Relaxed point defects in CaPd2O5 (Cmcm)

Each is one defect in a periodic cell, named by the atoms that it adds and removes. Nearby atoms may have rearranged, and its site needn't be the most stable one. Unless it was free, the lattice is the bulk crystal's, which may come from another functional.

One interstitial He atom (Ca4HeO20Pd8), relaxed in r2SCAN with the lattice free:
33
Lattice="-1.5313 -5.0761 0.1282 3.0618 -0.311 12.1917 -12.2473 0.6215 -24.3834" pbc="T T T"
Ca -12.249 -4.209 -21.046
Pd -10.717 -1.613 -19.415
O -10.718 -1.219 -17.402
O -10.715 -3.717 -16.598
O -9.194 -1.639 -15.139
O -10.718 -3.75 -13.775
Pd -9.188 -2.516 -13.36
O -7.661 -1.327 -12.788
He -7.654 -4.736 -12.017
O -9.191 -3.057 -11.391
Pd -7.657 -1.879 -10.808
O -6.125 -0.718 -10.249
O -7.663 -2.757 -9.028
Ca -6.122 -4.51 -8.868
O -6.123 -0.665 -7.512
Pd -4.594 -1.924 -7.223
O -6.125 -3.173 -6.76
O -4.592 -1.533 -5.21
Pd -6.124 -2.782 -4.748
O -4.594 -4.04 -4.457
Ca -4.595 -0.196 -3.102
O -3.054 -1.949 -2.943
O -4.591 -3.988 -1.721
Pd -3.06 -2.827 -1.163
O -1.525 -1.649 -0.58
O -3.055 -3.378 0.818
Pd -1.529 -2.19 1.389
O 0.002 -0.956 1.805
O -1.523 -3.066 3.168
O -0.002 -0.988 4.628
O 0 -3.486 5.431
Pd -0.001 -3.093 7.445
Ca 1.533 -0.496 9.076
